Relaxed structures: Fm-3m NiSi2(110) on Pm-3m BaSnO3(100)

5 cells of NiSi2(110) on 6 of BaSnO3(100), with [1-11] along [012]; the film is strained by +2.9% and −3.0% in the plane and +0.1% along its normal. The learned potential PET-MAD placed the film on the substrate, for up to three pairs of terminations. DFT then relaxed up to 6 Å on each side of the interface, with the rest of the substrate held and the rest of the film rigid, and the same atoms of each slab alone.

The strained slab of Fm-3m NiSi2(110) alone (35 Ni and 70 Si atoms), relaxed in r2SCAN+rVV10:
105
Lattice="4.1233 8.2465 0 -8.2465 8.2465 0 0 0 25.6" pbc="T T F"
Si 0.23 3.596 7.076
Ni -2.081 4.13 7.147
Si -4.393 4.664 7.076
Ni 1.217 5.78 7.147
Si -1.094 6.313 7.076
Si -5.543 6.895 7.076
Si 2.204 7.963 7.076
Si -2.244 8.544 7.076
Ni -4.555 9.078 7.147
Si -6.867 9.612 7.076
Si 1.055 10.193 7.076
Ni -1.257 10.727 7.147
Si -3.568 11.261 7.076
Si -4.718 13.492 7.076
Ni -3.731 15.675 7.147
Si -0.221 0.386 8.956
Si -1.468 2.926 8.956
Si 1.83 4.575 8.956
Si -2.695 5.334 8.956
Si 0.603 6.983 8.956
Si -3.942 7.874 8.956
Si -0.644 9.523 8.956
Si -5.169 10.282 8.956
Si -1.871 11.931 8.956
Si -3.118 14.471 8.956
Ni 0.804 2.481 9.102
Ni -4.968 5.779 9.102
Ni -1.669 7.428 9.102
Ni 1.629 9.078 9.102
Ni -4.143 12.376 9.102
Si 0.191 3.695 10.917
Ni -2.082 4.13 10.907
Si -4.355 4.564 10.917
Ni 1.216 5.779 10.907
Si -1.056 6.213 10.917
Si -5.582 6.994 10.917
Si 2.242 7.863 10.917
Si -2.283 8.643 10.917
Ni -4.556 9.077 10.907
Si -6.829 9.512 10.917
Si 1.015 10.292 10.917
Ni -1.258 10.727 10.907
Si -3.53 11.161 10.917
Si -4.757 13.591 10.917
Ni -3.732 15.675 10.907
Si -0.215 0.396 12.804
Ni 0.804 2.479 12.803
Si -1.477 2.914 12.803
Si 1.822 4.564 12.803
Si -2.689 5.344 12.804
Ni -4.969 5.778 12.803
Si 0.609 6.993 12.804
Ni -1.67 7.427 12.803
Si -3.951 7.862 12.803
Ni 1.628 9.076 12.803
Si -0.652 9.512 12.803
Si -5.163 10.292 12.804
Si -1.865 11.941 12.804
Ni -4.144 12.375 12.803
Si -3.126 14.46 12.803
Si 0.188 3.712 14.679
Ni -2.083 4.13 14.684
Si -4.353 4.548 14.68
Ni 1.216 5.779 14.684
Si -1.054 6.197 14.68
Si -5.585 7.011 14.679
Si 2.244 7.846 14.68
Si -2.286 8.66 14.679
Ni -4.557 9.078 14.684
Si -6.827 9.496 14.68
Si 1.013 10.309 14.679
Ni -1.258 10.727 14.684
Si -3.528 11.145 14.68
Si -4.76 13.608 14.679
Ni -3.732 15.675 14.684
Ni 0.806 2.482 16.472
Ni -4.967 5.781 16.472
Ni -1.668 7.43 16.472
Ni 1.63 9.08 16.472
Ni -4.142 12.378 16.472
Si -0.218 0.408 16.628
Si -1.47 2.91 16.627
Si 1.828 4.56 16.627
Si -2.692 5.356 16.628
Si 0.607 7.005 16.628
Si -3.944 7.858 16.627
Si -0.646 9.508 16.627
Si -5.166 10.303 16.628
Si -1.867 11.953 16.628
Si -3.119 14.456 16.627
Ni -2.08 4.133 18.412
Ni 1.218 5.783 18.412
Ni -4.554 9.081 18.412
Ni -1.256 10.731 18.412
Ni -3.73 15.679 18.412
Si 0.242 3.613 18.521
Si -4.402 4.655 18.521
Si -1.103 6.305 18.521
Si -5.531 6.912 18.521
Si 2.196 7.954 18.521
Si -2.232 8.561 18.521
Si -6.876 9.603 18.521
Si 1.066 10.21 18.521
Si -3.577 11.253 18.521
Si -4.706 13.509 18.521

The interface (30 Ba, 35 Ni, 90 O, 70 Si and 30 Sn atoms), relaxed in r2SCAN+rVV10:
255
Lattice="4.1233 8.2465 0 -8.2465 8.2465 0 0 0 46.08" pbc="T T F"
O -0.001 2.059 6.503
O -2.059 4.122 6.503
O -4.124 6.182 6.503
Sn -2.063 6.184 6.521
O -0.001 6.182 6.503
Sn 2.06 6.184 6.521
O -6.182 8.245 6.503
O -2.059 8.245 6.503
O 2.064 8.245 6.503
Sn -6.187 10.307 6.521
O -4.124 10.306 6.503
Sn -2.063 10.307 6.521
O -0.001 10.306 6.503
Sn 2.06 10.307 6.521
O -6.182 12.368 6.503
O -2.059 12.368 6.503
O -4.124 14.429 6.503
Sn -2.063 14.43 6.521
O -2.062 2.061 8.548
Ba -0.002 4.12 8.494
O -6.185 6.184 8.548
O -2.062 6.184 8.548
O 2.062 6.184 8.548
Ba -4.125 8.243 8.494
Ba -0.002 8.243 8.494
Ba 4.122 8.243 8.494
O -6.185 10.307 8.548
O -2.062 10.307 8.548
Ba -4.125 12.366 8.494
Ba -0.002 12.366 8.494
Sn -2.061 2.06 10.61
O 0.001 2.061 10.604
O -2.059 4.122 10.604
Sn -6.184 6.183 10.61
O -4.122 6.184 10.604
Sn -2.061 6.183 10.61
O 0.001 6.185 10.604
Sn 2.062 6.183 10.61
O -6.183 8.245 10.604
O -2.059 8.245 10.604
O 2.064 8.245 10.604
Sn -6.184 10.306 10.61
O -4.122 10.308 10.604
Sn -2.061 10.306 10.61
O 0.001 10.308 10.604
O -6.183 12.368 10.604
O -2.059 12.368 10.604
O -4.122 14.431 10.604
Ba 0 0 12.664
O -2.062 2.062 12.664
Ba -4.123 4.123 12.664
Ba 0 4.123 12.664
O -6.185 6.185 12.664
O -2.062 6.185 12.664
O 2.062 6.185 12.664
Ba -4.123 8.246 12.664
Ba 0 8.246 12.664
O -6.185 10.308 12.664
O -2.062 10.308 12.664
Ba -4.123 12.37 12.664
Sn -2.062 2.062 14.726
O 0 2.062 14.726
O -2.062 4.123 14.726
O 2.062 4.123 14.726
Sn -6.185 6.185 14.726
O -4.123 6.185 14.726
Sn -2.062 6.185 14.726
O 0 6.185 14.726
Sn 2.062 6.185 14.726
O -6.185 8.246 14.726
O -2.062 8.246 14.726
O 2.062 8.247 14.726
Sn -6.185 10.308 14.726
O -4.123 10.308 14.726
Sn -2.062 10.308 14.726
O 0 10.308 14.726
O -2.062 12.37 14.726
O -4.123 14.431 14.726
Ba 0 0 16.787
O -2.062 2.062 16.787
Ba -4.123 4.123 16.787
Ba 0 4.123 16.787
O -6.185 6.185 16.787
O -2.062 6.185 16.787
O 2.062 6.185 16.787
Ba -4.123 8.246 16.787
Ba 0 8.246 16.787
O -6.185 10.308 16.787
O -2.062 10.308 16.787
Ba -4.123 12.37 16.787
Sn -2.062 2.062 18.849
O 0 2.062 18.849
O -2.062 4.123 18.849
O 2.062 4.123 18.849
Sn -6.185 6.185 18.849
O -4.123 6.185 18.849
Sn -2.062 6.185 18.849
O 0 6.185 18.849
Sn 2.062 6.185 18.849
O -6.185 8.246 18.849
O -2.062 8.246 18.849
O 2.062 8.247 18.849
Sn -6.185 10.308 18.849
O -4.123 10.308 18.849
Sn -2.062 10.308 18.849
O 0 10.308 18.849
O -2.062 12.37 18.849
O -4.123 14.431 18.849
Ba -4.117 4.146 20.882
Ba 0.001 4.126 20.904
O -2.061 6.185 20.933
O 2.054 6.231 20.901
Ba -8.241 8.244 20.892
Ba -4.123 8.245 20.904
Ba -0.004 8.224 20.882
O -6.184 10.309 20.912
O -1.996 10.3 20.923
O 1.997 10.318 20.923
Ba -4.128 12.373 20.892
O -2.052 14.386 20.902
O 2.05 4.114 22.868
O -4.104 6.2 22.904
O -0.015 6.172 22.903
O -6.17 8.257 22.869
O -4.122 14.432 22.895
O -0.056 2.049 23.019
Sn -6.178 6.188 22.95
Sn -2.06 6.186 23.01
Sn 2.058 6.183 22.95
O 2.033 8.282 23.025
Sn -6.184 10.309 22.97
O -4.063 10.323 23.02
Sn -2.038 10.323 22.974
Sn 2.042 10.295 22.974
O -2.028 12.336 23.025
O -2.082 4.064 23.088
O -2.038 8.307 23.089
O 0.002 10.309 23.251
O 2.03 6.128 24.941
O -6.149 6.244 24.941
Ba 0.065 4.122 25.012
Ba -4.155 4.324 25.027
O -2.058 6.186 25.016
Ba 0.037 8.049 25.026
Ba -8.114 8.175 24.96
Ba -4.185 8.25 25.01
O -6.183 10.309 24.955
Ba -4.254 12.44 24.963
O 2.146 10.146 25.454
O -2.133 10.474 25.455
Si 2.222 10.043 27.13
Si -2.198 10.579 27.13
Ni 0.351 1.287 28.176
Si 1.452 3.372 28.163
Si -2.983 3.889 28.182
Si 0.313 5.748 28.165
Ni -2.042 6.188 28.154
Si -4.398 6.628 28.166
Si 3.555 7.325 28.177
Ni 1.262 7.946 28.185
Si -1.104 8.489 28.182
Si -5.538 9.007 28.164
Ni -4.438 11.091 28.178
Ni -1.225 12.678 28.185
Si -3.516 13.298 28.175
Si -0.194 2.471 30.027
Si -1.414 4.963 29.974
Si 1.855 6.692 30.013
Si -2.67 7.413 29.975
Si -7.239 8.319 30.009
Si 0.637 9.104 30.02
Si -3.89 9.907 30.028
Si -0.597 11.52 30.019
Si -5.092 12.306 30.01
Si -1.816 13.932 30.013
Ni 0.884 4.572 30.129
Ni -4.968 7.806 30.128
Ni -2.438 2.908 30.201
Ni -1.645 9.469 30.202
Ni -4.104 14.435 30.159
Ni -2.042 6.189 31.949
Ni 0.45 1.246 31.988
Si 1.449 3.339 31.96
Si -3.084 4.109 31.98
Si 0.236 5.763 31.968
Si -4.319 6.614 31.968
Si 3.534 7.409 31.978
Ni 1.266 7.842 31.995
Si -0.998 8.268 31.981
Si -5.532 9.039 31.961
Si 2.299 9.924 31.977
Si -2.259 10.7 31.977
Ni -4.532 11.132 31.988
Ni -1.226 12.782 31.995
Si -3.493 13.216 31.978
Si -0.174 2.456 33.868
Ni -2.453 2.89 33.867
Ni 0.846 4.539 33.867
Si -1.435 4.974 33.867
Si 1.864 6.624 33.867
Si -2.647 7.404 33.868
Ni -4.927 7.838 33.867
Si -7.207 8.273 33.867
Si 0.651 9.053 33.868
Ni -1.628 9.487 33.867
Si -3.909 9.922 33.867
Si -0.61 11.572 33.867
Si -5.121 12.352 33.868
Si -1.823 14.001 33.868
Ni -4.102 14.435 33.867
Ni 0.433 1.242 35.748
Si 1.461 3.309 35.744
Si -3.069 4.123 35.743
Si 0.23 5.772 35.743
Ni -2.041 6.19 35.748
Si -4.311 6.608 35.744
Si 3.529 7.421 35.743
Ni 1.258 7.839 35.748
Si -1.012 8.257 35.744
Si -5.543 9.071 35.743
Si 2.286 9.906 35.744
Si -2.244 10.72 35.743
Ni -4.515 11.138 35.748
Ni -1.216 12.787 35.748
Si -3.486 13.205 35.744
Ni -2.451 2.893 37.535
Ni 0.847 4.542 37.535
Ni -4.925 7.841 37.535
Ni -1.626 9.49 37.535
Ni -4.1 14.438 37.535
Si -0.176 2.468 37.691
Si -1.428 4.97 37.691
Si 1.87 6.62 37.691
Si -2.65 7.415 37.691
Si -7.201 8.269 37.691
Si 0.649 9.065 37.691
Si -3.902 9.918 37.691
Si -0.604 11.568 37.691
Si -5.124 12.364 37.691
Si -1.825 14.013 37.691
Ni 0.436 1.245 39.476
Ni -2.038 6.193 39.476
Ni 1.26 7.843 39.476
Ni -4.512 11.141 39.476
Ni -1.214 12.79 39.476
Si 1.413 3.417 39.585
Si -3.015 4.024 39.585
Si 0.284 5.673 39.585
Si -4.36 6.715 39.585
Si 3.582 7.322 39.585
Si -1.061 8.365 39.585
Si -5.489 8.972 39.585
Si 2.237 10.014 39.585
Si -2.19 10.621 39.585
Si -3.535 13.313 39.585
